Relaxed point defects in Se2O5 (P21/c)

Each is one defect in a periodic cell, named by the atoms that it adds and removes. Nearby atoms may have rearranged, and its site needn't be the most stable one. Unless it was free, the lattice is the bulk crystal's, which may come from another functional.

One O vacancy (O79Se32), loosely relaxed in r2SCAN+rVV10:
111
Lattice="8.9885 -6.9557 -0.0303 8.9885 6.9557 -0.0303 -0.5154 0 13.5801" pbc="T T T"
O 9.941 -5.901 0.477
O 5.419 1.079 0.485
O 9.931 1.101 0.473
O 14.392 1.072 0.456
O 8.006 -4.231 1.555
O 3.499 2.741 1.612
O 7.993 2.741 1.613
O 12.486 2.74 1.599
Se 8.949 -5.533 1.706
Se 4.44 1.435 1.726
Se 8.939 1.436 1.709
Se 13.426 1.433 1.706
O 9.844 -1.789 1.804
Se 8.242 -1.709 1.777
O 5.347 -1.772 1.893
O 14.339 -1.765 1.88
Se 3.747 -1.709 1.86
Se 12.738 -1.706 1.851
Se 8.245 5.236 1.867
O 9.847 5.175 1.9
O 7.865 0.128 2.04
O 3.37 0.135 2.101
O 12.35 0.134 2.076
O 16.858 0.131 2.05
O 9.991 -5.463 3.074
O 5.496 1.492 3.089
O 9.982 1.471 3.08
O 14.488 1.482 3.062
O 7.73 -2.003 3.606
O 3.236 -1.996 3.667
O 12.224 -1.991 3.652
O 7.736 4.96 3.661
O 9.853 -3.338 4.642
O 9.858 3.601 4.648
O 5.368 -3.341 4.664
O 5.363 3.613 4.671
O 7.867 -5.222 4.848
O 7.865 1.692 4.843
O 12.375 1.712 4.834
Se 9.469 -5.15 4.886
O 3.378 1.708 4.859
Se 9.465 1.743 4.888
Se 4.978 1.767 4.897
Se 13.975 1.774 4.872
Se 4.293 -2.041 5.029
Se 8.764 -2.022 4.976
Se 13.28 -2.045 5.017
Se 8.8 4.9 5.027
O 5.233 -0.734 5.132
O 9.731 -0.728 5.061
O 14.22 -0.739 5.126
O 9.731 6.211 5.136
O 7.807 -2.359 6.23
O 3.319 -2.394 6.274
O 12.297 -2.399 6.255
O 7.804 4.553 6.26
O 9.647 2.402 7.237
O 9.633 -4.535 7.282
O 5.154 2.394 7.273
O 14.151 2.385 7.255
O 7.739 -6.209 8.431
O 3.238 0.731 8.414
O 12.224 0.733 8.39
O 7.725 0.76 8.378
Se 8.655 -4.883 8.524
Se 4.181 2.036 8.517
Se 13.167 2.038 8.494
Se 8.685 2.052 8.496
Se 12.451 -1.784 8.622
Se 7.986 5.184 8.59
O 9.585 5.251 8.639
Se 3.491 -1.773 8.651
O 5.091 -1.709 8.692
Se 7.971 -1.717 8.723
O 14.051 -1.711 8.673
O 12.085 -3.625 8.848
O 9.584 -1.702 8.758
O 7.59 -3.606 8.931
O 12.096 3.341 8.857
O 7.604 3.363 8.851
O 9.73 2.004 9.847
O 9.736 -4.929 9.891
O 5.242 1.994 9.877
O 14.219 1.989 9.864
O 7.458 5.511 10.423
O 2.973 -1.482 10.459
O 11.937 -1.538 10.451
O 7.524 -1.442 10.461
O 14.06 -0.139 11.429
O 0.605 -0.106 11.48
O 5.114 -0.14 11.451
O 9.606 -0.081 11.481
O 7.601 1.778 11.634
O 12.102 1.792 11.633
Se 9.274 -5.266 11.686
O 7.67 -5.112 11.683
Se 4.75 1.701 11.688
Se 9.204 1.699 11.686
Se 13.701 1.718 11.665
O 3.147 1.776 11.655
Se 8.679 -1.537 11.839
Se 13.017 -1.456 11.794
Se 4.035 -1.437 11.818
Se 8.493 5.517 11.783
O 4.976 -2.743 11.924
O 4.997 4.214 11.929
O 9.469 4.239 11.871
O 7.618 -1.163 13.027
O 12.009 -1.156 13.032
O 7.544 5.883 13.039
O 3.057 -1.081 13.06

One O vacancy (O79Se32, charge -2), loosely relaxed in r2SCAN+rVV10:
111
Lattice="8.9885 -6.9557 -0.0303 8.9885 6.9557 -0.0303 -0.5154 0 13.5801" pbc="T T T"
O 9.894 -5.949 0.303
O 14.364 1.059 0.447
O 9.965 1.012 0.509
O 5.378 1.112 0.466
O 7.997 -4.253 1.336
Se 8.911 -5.566 1.57
O 12.442 -4.197 1.578
O 12.493 2.736 1.63
Se 13.453 1.444 1.726
Se 4.409 1.462 1.716
O 8.137 2.711 1.707
Se 12.702 -1.71 1.846
O 16.762 0.097 1.821
Se 8.984 1.341 1.767
O 14.298 -1.835 1.867
Se 3.699 -1.676 1.857
O 5.298 -1.743 1.923
Se 8.276 5.24 1.903
O 9.893 5.308 1.868
O 7.8 0.118 1.986
O 9.847 -1.836 2.143
O 3.332 0.164 2.086
Se 8.236 -1.731 2.19
O 12.422 0.134 2.179
O 9.848 -5.556 2.943
O 14.568 1.567 3.038
O 9.999 1.178 3.128
O 5.485 1.515 3.057
O 12.204 -2.058 3.66
O 3.186 -1.942 3.687
O 7.883 5.039 3.654
O 7.931 -1.543 3.981
O 9.871 3.454 4.423
O 7.853 -4.323 4.712
O 5.385 -3.235 4.692
O 5.41 3.638 4.683
O 12.479 1.754 4.811
O 7.917 1.64 4.93
Se 9.524 1.744 4.931
O 3.419 1.751 4.865
Se 5.021 1.79 4.892
Se 14.078 1.849 4.86
Se 9.105 -5.341 4.999
Se 13.282 -2.053 5.008
Se 4.24 -2.001 5.048
Se 9.138 4.995 4.97
O 14.175 -0.72 5.113
Se 9.16 -1.975 5.235
O 5.134 -0.669 5.203
O 17.332 0.2 5.342
O 9.985 -0.591 5.481
O 12.303 -2.452 6.24
O 8.138 4.495 6.179
O 3.231 -2.376 6.266
O 7.821 -1.873 6.454
O 9.649 -4.643 7.204
O 14.125 2.417 7.235
O 9.821 2.311 7.288
O 5.171 2.389 7.269
Se 8.018 -1.762 8.268
O 7.728 0.757 8.274
O 7.731 -6.23 8.449
O 3.263 0.711 8.394
O 12.257 0.711 8.371
Se 8.075 5.163 8.424
Se 8.653 -4.904 8.479
O 9.619 -1.75 8.471
Se 4.204 2.018 8.514
Se 8.761 1.984 8.472
Se 13.177 2.028 8.488
O 9.674 5.289 8.542
O 7.547 -3.605 8.586
Se 12.446 -1.798 8.596
O 14.045 -1.716 8.619
Se 3.479 -1.793 8.669
O 5.079 -1.739 8.679
O 7.725 3.347 8.77
O 12.112 -3.648 8.87
O 12.097 3.315 8.892
O 9.661 -4.82 9.846
O 14.249 1.968 9.836
O 9.702 1.824 9.88
O 5.271 1.937 9.862
O 7.504 5.472 10.245
O 11.937 -1.483 10.412
O 2.991 -1.474 10.475
O 7.483 -1.718 10.62
O 14.098 -0.177 11.405
O 0.567 -0.118 11.364
O 5.143 -0.185 11.503
O 9.533 -0.259 11.616
O 3.152 1.712 11.619
O 12.138 1.729 11.604
Se 8.511 5.482 11.641
Se 9.184 -5.255 11.723
O 7.583 -5.184 11.657
O 7.564 1.619 11.73
Se 4.753 1.664 11.685
Se 13.738 1.664 11.651
O 9.481 4.195 11.697
Se 4.037 -1.463 11.846
Se 13.003 -1.464 11.765
Se 9.169 1.495 11.759
O 4.94 4.172 11.851
O 4.929 -2.798 11.963
Se 8.41 -1.643 11.955
O 9.504 -2.844 12.132
O 7.522 5.753 12.887
O 12.063 -1.117 13.035
O 3.048 -1.092 13.078
O 7.552 -1.294 13.29

One O vacancy (O79Se32, charge -1, atomic moments summing to 0.9 μB), loosely relaxed in r2SCAN+rVV10:
111
Lattice="8.9885 -6.9557 -0.0303 8.9885 6.9557 -0.0303 -0.5154 0 13.5801" pbc="T T T"
O 9.895 -5.953 0.393
O 9.971 1.023 0.476
O 5.411 1.1 0.477
O 14.393 1.072 0.475
O 8.022 -4.27 1.516
O 12.455 -4.218 1.57
O 8.072 2.705 1.588
O 12.481 2.723 1.632
Se 8.912 -5.609 1.653
Se 8.967 1.367 1.706
Se 13.441 1.43 1.73
Se 4.437 1.454 1.721
Se 12.71 -1.723 1.835
O 5.329 -1.783 1.923
O 14.306 -1.831 1.894
Se 3.731 -1.696 1.852
O 16.785 0.071 1.943
Se 8.273 5.174 1.882
O 9.887 5.213 1.893
O 9.866 -1.778 2.035
O 7.812 0.118 1.966
Se 8.258 -1.719 2.074
O 3.379 0.145 2.11
O 12.398 0.122 2.157
O 9.924 -5.627 3.02
O 9.966 1.295 3.09
O 5.505 1.543 3.068
O 14.525 1.532 3.077
O 12.173 -2.068 3.645
O 7.863 4.891 3.629
O 3.199 -1.975 3.673
O 7.914 -1.613 3.902
O 8.211 -4.215 4.735
O 5.375 -3.281 4.704
O 9.899 3.401 4.67
O 5.376 3.646 4.706
O 3.399 1.741 4.845
O 12.42 1.729 4.843
Se 9.322 -5.417 4.906
O 7.79 1.69 4.862
Se 9.398 1.74 4.905
Se 4.999 1.796 4.893
Se 14.017 1.81 4.878
Se 13.233 -2.053 5.008
Se 4.267 -2.002 5.026
Se 9.029 5.074 4.984
O 5.19 -0.684 5.114
O 14.129 -0.72 5.116
O 17.307 0.192 5.076
Se 9.089 -1.888 5.199
O 9.942 -0.443 5.319
O 12.239 -2.432 6.235
O 8.009 4.649 6.182
O 3.263 -2.311 6.264
O 7.818 -1.799 6.392
O 9.701 2.294 7.205
O 14.096 2.399 7.243
O 9.718 -4.853 7.258
O 5.154 2.411 7.276
O 7.685 0.699 8.241
Se 8.022 -1.802 8.301
O 9.626 -1.767 8.445
O 3.277 0.718 8.429
O 12.24 0.716 8.437
Se 8.692 1.945 8.442
Se 8.674 -4.972 8.496
O 7.583 -3.637 8.458
O 16.695 0.691 8.539
Se 4.205 2.035 8.532
Se 13.152 2.043 8.509
Se 12.458 -1.792 8.636
O 14.058 -1.724 8.645
Se 8.02 5.148 8.554
O 9.62 5.264 8.604
Se 3.482 -1.775 8.672
O 5.083 -1.744 8.683
O 7.681 3.286 8.819
O 12.104 -3.639 8.89
O 12.065 3.332 8.872
O 9.705 1.766 9.801
O 9.631 -4.778 9.901
O 5.278 1.982 9.879
O 14.233 2.03 9.856
O 7.486 5.411 10.339
O 11.96 -1.493 10.445
O 7.545 -1.75 10.522
O 2.998 -1.47 10.478
O 0.556 -0.106 11.356
O 14.106 -0.142 11.401
O 5.152 -0.16 11.472
O 9.566 -0.272 11.55
O 3.164 1.741 11.637
O 12.126 1.754 11.616
Se 9.181 -5.216 11.734
O 7.58 -5.147 11.725
Se 9.206 1.502 11.685
O 7.605 1.625 11.673
Se 4.764 1.688 11.693
Se 13.727 1.703 11.659
Se 8.554 5.487 11.708
Se 4.052 -1.437 11.842
Se 13.033 -1.435 11.797
O 9.526 4.202 11.751
O 13.962 -2.749 11.894
Se 8.452 -1.63 11.886
O 4.953 -2.767 11.967
O 9.52 -2.845 12.123
O 7.573 5.776 12.957
O 3.07 -1.059 13.076
O 12.078 -1.067 13.052
O 7.536 -1.266 13.178

One O vacancy (O79Se32, charge +1, atomic moments summing to 0.8 μB), loosely relaxed in r2SCAN+rVV10:
111
Lattice="8.9885 -6.9557 -0.0303 8.9885 6.9557 -0.0303 -0.5154 0 13.5801" pbc="T T T"
O 5.401 1.114 0.474
O 9.901 1.083 0.484
O 14.418 1.089 0.458
O 12.386 -4.247 1.538
O 7.982 2.746 1.634
O 12.476 2.737 1.587
Se 9.039 -5.65 1.718
O 8.117 -4.309 1.723
Se 4.387 1.433 1.696
Se 8.931 1.446 1.727
Se 13.424 1.434 1.69
Se 3.731 -1.727 1.846
Se 8.233 -1.671 1.833
Se 12.722 -1.708 1.81
O 14.321 -1.797 1.857
O 5.333 -1.741 1.902
O 9.834 -1.739 1.877
Se 8.206 5.236 1.882
O 9.816 5.222 1.889
O 3.289 0.124 1.987
O 7.841 0.143 2.087
O 12.353 0.132 2.055
O 16.843 0.104 2.118
O 5.395 1.47 3.082
O 9.983 1.484 3.094
O 14.465 1.487 3.064
O 10.043 -5.597 3.2
O 7.729 -2.016 3.649
O 12.207 -2.001 3.622
O 3.217 -1.957 3.662
O 7.717 4.961 3.694
O 9.862 -3.384 4.619
O 5.339 -3.339 4.642
O 5.328 3.596 4.662
O 9.856 3.624 4.671
O 7.853 -5.239 4.787
O 12.34 1.71 4.828
Se 9.469 -5.173 4.868
O 3.32 1.713 4.92
O 7.867 1.7 4.851
Se 4.923 1.773 4.918
Se 9.467 1.773 4.897
Se 13.939 1.778 4.868
Se 8.777 -2.052 5.007
Se 4.277 -2.031 5.023
Se 13.26 -2.036 4.987
O 9.761 -0.779 5.092
O 5.23 -0.733 5.137
O 14.221 -0.743 5.072
Se 8.778 4.913 5.055
O 9.714 6.227 5.183
O 12.287 -2.374 6.237
O 3.303 -2.394 6.265
O 7.823 -2.415 6.259
O 7.793 4.543 6.288
O 9.645 -4.476 7.236
O 14.163 2.392 7.237
O 5.163 2.382 7.255
O 9.647 2.386 7.27
O 7.74 -6.192 8.269
O 3.232 0.733 8.385
O 7.722 0.743 8.418
O 12.236 0.733 8.369
Se 8.644 -4.871 8.459
Se 4.181 2.034 8.5
Se 8.683 2.041 8.524
Se 13.182 2.036 8.479
Se 3.503 -1.778 8.636
Se 12.496 -1.768 8.62
Se 7.988 5.175 8.631
O 5.104 -1.71 8.671
Se 7.988 -1.687 8.658
O 14.097 -1.715 8.654
O 9.587 -1.636 8.688
O 9.587 5.243 8.663
O 12.105 -3.615 8.835
O 12.109 3.338 8.844
O 7.632 -3.592 8.94
O 7.61 3.347 8.901
O 9.755 -5.018 9.808
O 14.238 1.981 9.841
O 5.24 1.979 9.86
O 9.742 1.988 9.877
O 2.991 -1.492 10.447
O 11.983 -1.495 10.43
O 7.478 -1.416 10.438
O 7.493 5.545 10.46
O 14.106 -0.14 11.429
O 0.695 -0.126 11.503
O 5.113 -0.14 11.456
O 9.628 -0.126 11.473
Se 9.295 -5.242 11.578
O 3.132 1.765 11.637
O 7.628 1.759 11.649
O 12.125 1.771 11.62
O 7.692 -5.189 11.685
Se 4.735 1.697 11.671
Se 9.229 1.714 11.693
Se 13.726 1.701 11.65
Se 4.043 -1.451 11.81
Se 8.546 -1.426 11.806
Se 13.036 -1.444 11.794
Se 8.539 5.57 11.818
O 5.001 -2.746 11.909
O 9.477 -2.739 11.86
O 5.002 4.215 11.934
O 9.431 4.234 11.951
O 7.558 -1.102 13.048
O 12.051 -1.096 13.034
O 3.064 -1.114 13.057
O 7.639 6.03 13.093

One O vacancy (O79Se32, charge +2), loosely relaxed in r2SCAN+rVV10:
111
Lattice="8.9885 -6.9557 -0.0303 8.9885 6.9557 -0.0303 -0.5154 0 13.5801" pbc="T T T"
O 10.02 -5.97 0.439
O 5.507 1.08 0.537
O 14.469 1.166 0.457
O 9.928 1.28 0.463
O 10.044 -1.621 1.313
O 8.07 -4.202 1.358
O 12.414 -4.249 1.385
Se 8.454 -1.576 1.424
Se 12.756 -1.642 1.51
O 12.436 2.76 1.498
Se 8.944 -5.53 1.568
Se 13.41 1.482 1.641
O 7.842 2.749 1.584
Se 8.196 5.274 1.625
O 5.413 -1.825 1.723
Se 3.816 -1.735 1.705
Se 4.402 1.453 1.664
Se 8.937 1.573 1.713
O 14.33 -1.73 1.774
O 9.78 5.134 1.771
O 12.34 0.137 1.922
O 16.838 0.149 1.929
O 3.431 0.102 2.091
O 8.02 0.099 2.052
O 9.906 -5.432 3.026
O 14.358 1.521 3.078
O 5.334 1.711 3.123
O 9.932 1.723 3.082
O 11.941 -2.096 3.341
O 3.363 -2.084 3.57
O 7.615 5.034 3.578
O 8.899 -2.612 3.806
O 5.456 -0.654 4.72
O 7.741 -5.582 4.758
Se 9.338 -5.616 4.775
O 5.497 -3.274 4.814
O 0.767 -0.543 4.792
O 9.784 3.877 4.826
Se 12.473 -2.164 4.918
Se 4.411 -1.921 4.899
O 3.235 1.174 4.863
Se 4.797 1.508 4.888
O 7.821 1.894 4.934
Se 13.857 1.888 4.891
O 12.268 2.048 4.855
Se 8.632 5.114 4.901
Se 9.416 1.946 4.963
Se 9.365 -1.923 5.197
O 9.831 -0.365 5.175
O 4.622 3.613 5.196
O 12.916 -0.795 5.63
O 10.978 -2.767 5.673
O 3.473 -1.948 6.208
O 7.729 5.162 6.23
O 8.39 -2.41 6.414
O 9.579 -5.068 7.29
O 14.153 2.125 7.272
O 9.691 2.267 7.263
O 5.132 1.746 7.352
O 12.152 -3.669 8.491
Se 8.695 2.006 8.528
Se 8.671 -5.072 8.621
Se 8.149 -1.874 8.638
O 7.835 0.645 8.557
Se 4.173 1.88 8.643
Se 13.167 2 8.555
O 7.559 3.29 8.648
O 12.08 3.324 8.62
O 7.654 -3.668 8.746
Se 3.544 -1.776 8.683
Se 12.588 -1.835 8.668
O 14.187 -1.808 8.674
O 5.143 -1.741 8.724
O 12.262 0.677 8.745
Se 7.996 5.145 8.698
O 9.596 5.181 8.679
O 9.728 -1.833 8.88
O 16.645 0.652 8.853
O 3.162 0.66 8.974
O 9.763 -4.85 9.944
O 9.716 2.158 9.911
O 14.223 2.253 9.912
O 5.211 2.211 9.985
O 12.118 -1.763 10.477
O 3.054 -1.717 10.526
O 7.516 -1.619 10.55
O 7.556 5.175 10.557
O 14.129 -0.066 11.248
O 0.612 -0.156 11.36
O 5.095 -0.088 11.377
O 9.589 -0.101 11.498
Se 9.308 -5.222 11.729
Se 9.247 1.818 11.726
O 7.651 1.9 11.715
O 12.181 1.946 11.7
Se 13.776 1.875 11.685
O 7.712 -5.1 11.753
Se 4.111 -1.414 11.847
Se 8.594 -1.436 11.832
Se 13.206 -1.377 11.788
Se 4.781 1.788 11.783
O 3.188 1.918 11.823
Se 8.628 5.498 11.857
O 5.099 -2.672 12.112
O 9.542 -2.702 12.121
O 9.589 4.238 12.173
O 5.153 4.313 12.167
O 12.156 -0.911 12.962
O 7.519 -1.054 13.106
O 3.1 -0.998 13.058
O 7.601 5.95 13.057
